Relaxed structures from a DFT study of the reaction O-H* + Hf(NMe2)4 → O-Hf(NMe2)3* + HNMe2 (first ligand exchange) on hydroxylated MgO(111), with 13.1 bridging OH per nm²

They can include metastable forms and reference structures, such as a clean host or a free molecule. Learned potentials proposed many of the starting structures, and made any amorphous part.

A slab (C6H41HfMg36N3O48), relaxed in r2SCAN+rVV10 with the first 36 atoms held:
135
Lattice="10.2758 0 0 -5.1379 8.8991 0 0 0 27.5" pbc="T T F"
H 0.854 1.482 6
H 5.992 1.482 6
H 3.423 2.966 6
H 8.561 2.966 6
H 0.854 4.449 6
H 5.992 4.449 6
H -1.714 5.932 6
H 3.423 5.932 6
H 0.854 7.415 6
H 5.992 7.415 6
H -1.715 8.898 6
H 3.424 8.898 6
O 0.855 1.48 6.954
O 5.993 1.48 6.954
O 3.424 2.963 6.954
O 8.562 2.963 6.954
O 0.855 4.446 6.954
O 5.993 4.446 6.954
O -1.714 5.929 6.954
O 3.424 5.929 6.954
O 0.855 7.412 6.954
O 5.993 7.412 6.954
O -1.714 8.896 6.954
O 3.424 8.896 6.954
Mg 2.567 1.48 8.017
Mg 7.705 1.48 8.017
Mg -0.002 2.963 8.017
Mg 5.136 2.963 8.017
Mg 2.567 4.446 8.017
Mg 7.705 4.446 8.017
Mg -0.002 5.93 8.017
Mg 5.136 5.93 8.017
Mg -2.57 7.413 8.017
Mg 2.567 7.413 8.017
Mg -0.002 8.896 8.017
Mg 5.136 8.896 8.017
O 4.28 1.479 9.236
O 9.419 1.481 9.233
O 1.712 2.964 9.236
O 6.85 2.963 9.237
O -0.857 4.447 9.236
O 4.282 4.447 9.234
O 1.711 5.93 9.235
O 6.848 5.929 9.236
O -0.859 7.413 9.232
O 4.279 7.413 9.237
O -3.429 8.898 9.236
O 1.71 8.895 9.233
Mg 3.418 0.007 10.442
Mg 8.563 0.001 10.437
Mg 5.988 1.489 10.445
Mg 0.853 4.439 10.448
Mg -1.719 5.922 10.446
Mg 3.432 5.922 10.441
Mg -4.279 7.412 10.447
Mg 0.851 7.408 10.427
Mg 0.857 1.486 10.453
Mg -1.712 2.965 10.454
Mg 3.429 2.967 10.466
Mg 5.989 4.443 10.465
O -2.572 7.416 11.649
O 2.568 1.482 11.667
O 7.712 1.469 11.654
O 0 2.962 11.661
O 5.136 2.958 11.665
O -2.563 4.447 11.668
O 2.578 4.452 11.652
O -0.002 5.943 11.66
O 5.139 5.932 11.663
O 2.553 7.418 11.663
O -0.002 8.882 11.654
O 5.123 8.897 11.66
Mg 1.733 5.895 12.824
Mg -0.877 7.43 12.812
Mg 4.3 7.403 12.845
Mg 1.679 8.892 12.816
Mg 1.724 0.007 12.889
Mg 4.286 1.508 12.915
Mg 9.417 1.456 12.875
Mg 1.706 2.964 12.908
Mg 6.845 2.955 12.886
Mg -0.85 4.428 12.91
Mg -3.413 5.932 12.898
Mg 4.26 4.505 12.95
O 6.017 1.449 13.919
O 0.838 1.462 13.942
O 8.559 2.917 13.947
O 6.01 4.442 13.933
O 0.861 4.455 13.924
O -4.276 7.433 13.912
O -1.68 8.883 13.927
O 3.422 2.988 13.957
O -1.655 5.963 13.953
O 3.399 6.043 14.041
O 3.342 8.797 14.048
O 0.929 7.352 14.129
H 0.233 6.902 14.627
H 8.121 0.457 14.77
H 1.041 4.712 14.841
H 3.442 0.007 14.881
H 6.162 1.27 14.851
H 0.809 1.516 14.895
H -1.661 2.957 14.901
H 3.367 3.039 14.909
H 5.956 4.275 14.872
H -1.845 5.908 14.888
H 5.883 7.53 14.857
Hf 2.717 7.09 15.578
H 5.777 5.861 15.783
N 7.318 0.164 16.452
N 1.432 5.704 16.53
H -0.435 6.687 16.533
H 0.104 8.736 16.469
H -0.54 4.914 16.565
H 9.282 0.876 16.684
H 1.53 3.593 16.76
H 3.089 4.447 16.846
C 5.537 6.085 16.82
H 5.713 1.474 16.947
H 8.026 2.129 16.867
C 0.045 5.784 16.923
N 4.295 6.81 16.904
C 6.005 0.407 17.009
C 8.272 1.066 17.063
C 2.031 4.515 17.111
H 6.378 6.657 17.253
H 5.502 5.132 17.381
H -0.077 5.813 18.017
H 5.927 0.135 18.077
H 8.317 0.971 18.161
H 1.963 4.51 18.21
C 4.012 7.107 18.299
H 3.034 7.578 18.41
H 4.765 7.78 18.738
H 4.011 6.187 18.905

A slab (C6H41HfMg36N3O48), relaxed in r2SCAN+rVV10 with the first 36 atoms held:
135
Lattice="10.2758 0 0 -5.1379 8.8991 0 0 0 27.5" pbc="T T F"
H 0.854 1.482 6
H 5.992 1.482 6
H 3.423 2.966 6
H 8.561 2.966 6
H 0.854 4.449 6
H 5.992 4.449 6
H -1.714 5.932 6
H 3.423 5.932 6
H 0.854 7.415 6
H 5.992 7.415 6
H -1.714 8.898 6
H 3.424 8.898 6
O 0.855 1.48 6.954
O 5.993 1.48 6.954
O 3.424 2.963 6.954
O 8.562 2.963 6.954
O 0.855 4.446 6.954
O 5.993 4.446 6.954
O -1.714 5.929 6.954
O 3.424 5.929 6.954
O 0.855 7.412 6.954
O 5.993 7.412 6.954
O -1.714 8.896 6.954
O 3.424 8.896 6.954
Mg 2.567 1.48 8.016
Mg 7.705 1.48 8.016
Mg -0.002 2.963 8.016
Mg 5.136 2.963 8.016
Mg 2.567 4.446 8.016
Mg 7.705 4.446 8.016
Mg -0.002 5.93 8.016
Mg 5.136 5.93 8.016
Mg -2.57 7.413 8.016
Mg 2.567 7.413 8.016
Mg -0.002 8.896 8.016
Mg 5.136 8.896 8.016
O 4.28 1.482 9.236
O 9.417 1.478 9.232
O 1.71 2.963 9.233
O 6.849 2.964 9.235
O -0.862 4.447 9.238
O 4.283 4.448 9.236
O -3.424 5.929 9.238
O 1.71 5.929 9.23
O -0.86 7.415 9.238
O 4.282 7.41 9.235
O -3.426 8.897 9.233
O 1.709 8.895 9.233
Mg 0.852 1.487 10.444
Mg 5.988 1.471 10.446
Mg -1.709 2.962 10.445
Mg 3.417 2.961 10.445
Mg 5.993 4.447 10.438
Mg 3.414 5.929 10.442
Mg -4.279 7.413 10.437
Mg 3.417 8.897 10.441
Mg 0.855 4.454 10.461
Mg -1.704 5.933 10.452
Mg 0.856 7.406 10.462
Mg -1.711 8.898 10.451
O 7.7 1.477 11.646
O 2.569 4.449 11.645
O 2.568 7.409 11.644
O 5.144 8.884 11.65
O 5.132 0.003 11.67
O 2.565 1.483 11.656
O -0.009 2.958 11.656
O 5.141 2.972 11.662
O 7.693 4.441 11.675
O 0.001 5.933 11.661
O 5.159 5.927 11.675
O -2.581 7.421 11.669
Mg 1.69 0.011 12.841
Mg 6.836 2.944 12.826
Mg 4.245 4.432 12.842
Mg 4.253 7.43 12.831
Mg 6.856 0.003 12.901
Mg 4.257 1.479 12.907
Mg 9.4 1.483 12.884
Mg 1.708 2.96 12.895
Mg -0.846 4.455 12.895
Mg -3.413 5.923 12.854
Mg 1.777 5.932 12.946
Mg -0.837 7.416 12.895
O 8.566 0.009 13.917
O 0.836 1.463 13.925
O 5.978 1.515 13.941
O 3.415 2.96 13.937
O 8.5 2.992 13.941
O 0.854 4.447 13.922
O -1.73 5.951 13.909
O 0.869 7.418 13.95
O 3.546 5.937 13.999
O -1.777 8.862 13.962
O 5.912 4.551 14.13
O 5.967 7.316 14.113
H -3.61 7.572 14.726
H 3.512 3.275 14.846
H 6.408 4.061 14.793
H 3.597 8.582 14.82
H 3.464 0.164 14.891
H 0.848 1.424 14.88
H 6.026 1.465 14.895
H 8.605 2.747 14.859
H 0.897 4.361 14.871
H -1.68 5.991 14.862
H 0.957 7.455 14.9
Hf 4.739 5.947 15.597
H -2.305 4.515 15.782
H 1.804 5.166 16.268
H 1.854 3.401 16.5
N 4.051 7.754 16.478
H 9.741 0.901 16.551
N 3.725 4.407 16.614
H -4.321 8.643 16.571
H 7.427 0.017 16.704
H 2.05 7.157 16.716
C 2.297 4.364 16.823
C -2.529 4.929 16.767
N 6.501 5.648 16.784
C 4.932 8.81 16.921
H 4.005 2.347 17.028
C 2.73 7.953 17.028
H -1.666 5.558 17.063
H 5.44 3.377 17.247
C 4.356 3.341 17.365
H 7.747 4.086 17.485
H 2.03 4.487 17.884
H 4.976 8.888 18.02
H 2.729 7.964 18.131
C 6.242 6.038 18.165
H 5.263 6.511 18.27
H 4.132 3.399 18.442
H -3.277 6.744 18.544
H 6.257 5.164 18.838

A slab (C6H41HfMg36N3O48), relaxed in r2SCAN+rVV10 with the first 36 atoms held:
135
Lattice="10.2758 0 0 -5.1379 8.8991 0 0 0 27.5" pbc="T T F"
H 0.854 1.482 6
H 5.992 1.482 6
H 3.423 2.966 6
H 8.561 2.966 6
H 0.854 4.449 6
H 5.992 4.449 6
H -1.714 5.932 6
H 3.423 5.932 6
H 0.854 7.415 6
H 5.992 7.415 6
H -1.714 8.898 6
H 3.424 8.898 6
O 0.855 1.48 6.954
O 5.993 1.48 6.954
O 3.424 2.963 6.954
O 8.562 2.963 6.954
O 0.855 4.446 6.954
O 5.993 4.446 6.954
O -1.714 5.929 6.954
O 3.424 5.929 6.954
O 0.855 7.412 6.954
O 5.993 7.412 6.954
O -1.714 8.896 6.954
O 3.424 8.896 6.954
Mg 2.567 1.48 8.016
Mg 7.705 1.48 8.016
Mg -0.002 2.963 8.016
Mg 5.136 2.963 8.016
Mg 2.567 4.446 8.016
Mg 7.705 4.446 8.016
Mg -0.002 5.93 8.016
Mg 5.136 5.93 8.016
Mg -2.57 7.413 8.016
Mg 2.567 7.413 8.016
Mg -0.002 8.896 8.016
Mg 5.136 8.896 8.016
O 4.281 1.48 9.236
O 9.419 1.482 9.231
O 1.713 2.965 9.237
O 6.849 2.963 9.236
O -0.859 4.447 9.236
O 4.279 4.445 9.237
O 1.712 5.93 9.236
O 6.847 5.927 9.236
O -0.859 7.412 9.231
O 4.278 7.413 9.234
O -3.427 8.896 9.233
O 1.711 8.898 9.233
Mg 3.421 0.001 10.447
Mg 8.565 0.003 10.427
Mg 0.866 1.483 10.445
Mg 5.989 1.493 10.446
Mg 8.556 2.967 10.45
Mg 0.855 4.44 10.448
Mg -1.724 5.923 10.446
Mg 3.426 5.921 10.444
Mg -4.278 7.409 10.443
Mg 0.85 7.411 10.428
Mg 3.432 2.967 10.47
Mg 5.986 4.441 10.471
O 5.126 8.898 11.646
O 2.572 1.476 11.662
O 7.72 1.479 11.66
O 0.001 2.963 11.651
O 5.144 2.96 11.672
O 7.703 4.444 11.673
O 2.568 4.453 11.672
O 0.001 5.937 11.652
O 5.124 5.929 11.656
O -2.573 7.408 11.651
O 2.561 7.43 11.66
O -0.004 8.88 11.651
Mg 6.84 0.011 12.798
Mg -0.818 1.478 12.829
Mg -0.862 7.382 12.833
Mg 4.304 7.409 12.823
Mg 4.292 1.487 12.896
Mg 1.719 2.963 12.91
Mg 6.821 2.965 12.93
Mg -0.873 4.423 12.882
Mg 1.704 5.914 12.853
Mg 6.842 5.937 12.91
Mg -3.407 8.881 12.896
Mg 4.24 4.522 12.966
O 6.009 1.436 13.941
O 0.861 1.467 13.917
O 3.437 2.969 13.942
O 0.829 4.456 13.91
O -1.691 5.922 13.935
O 5.984 7.424 13.917
O -1.65 8.855 13.944
O 8.559 2.887 13.961
O 5.978 4.464 13.964
O 3.333 6.085 14.042
O 0.955 7.427 14.073
O 3.369 8.891 14.095
H 8.297 0.786 14.605
H 0.391 7.917 14.682
H 5.635 7.414 14.826
H 6.118 1.134 14.856
H 0.859 1.436 14.871
H 3.575 2.891 14.884
H -1.666 3.087 14.895
H 5.947 4.535 14.917
H 0.826 4.596 14.856
H -1.737 5.998 14.886
H -1.809 8.86 14.887
Hf 2.78 7.228 15.579
H 2.398 4.016 15.8
H -0.246 0.71 16.334
N 4.659 7.533 16.499
H -3.86 8.723 16.528
N 1.532 8.831 16.46
H -0.207 7.635 16.557
H 4.619 0.492 16.652
H 8.173 1.386 16.744
C 2.19 4.325 16.823
H 6.367 6.31 16.792
C -4.925 8.754 16.833
H 6.527 2.001 16.944
H 4.8 5.474 16.896
N 2.149 5.763 16.913
C 0.188 8.585 16.938
C 7.178 1.121 17.111
H 1.238 3.859 17.139
C 5.318 6.407 17.132
H 2.968 3.892 17.478
H 0.204 0.062 17.915
H 0.133 8.519 18.038
H 7.265 1.008 18.207
H 5.351 6.5 18.228
C 1.929 6.152 18.296
H 1.996 7.235 18.412
H 0.942 5.83 18.663
H 2.682 5.697 18.958
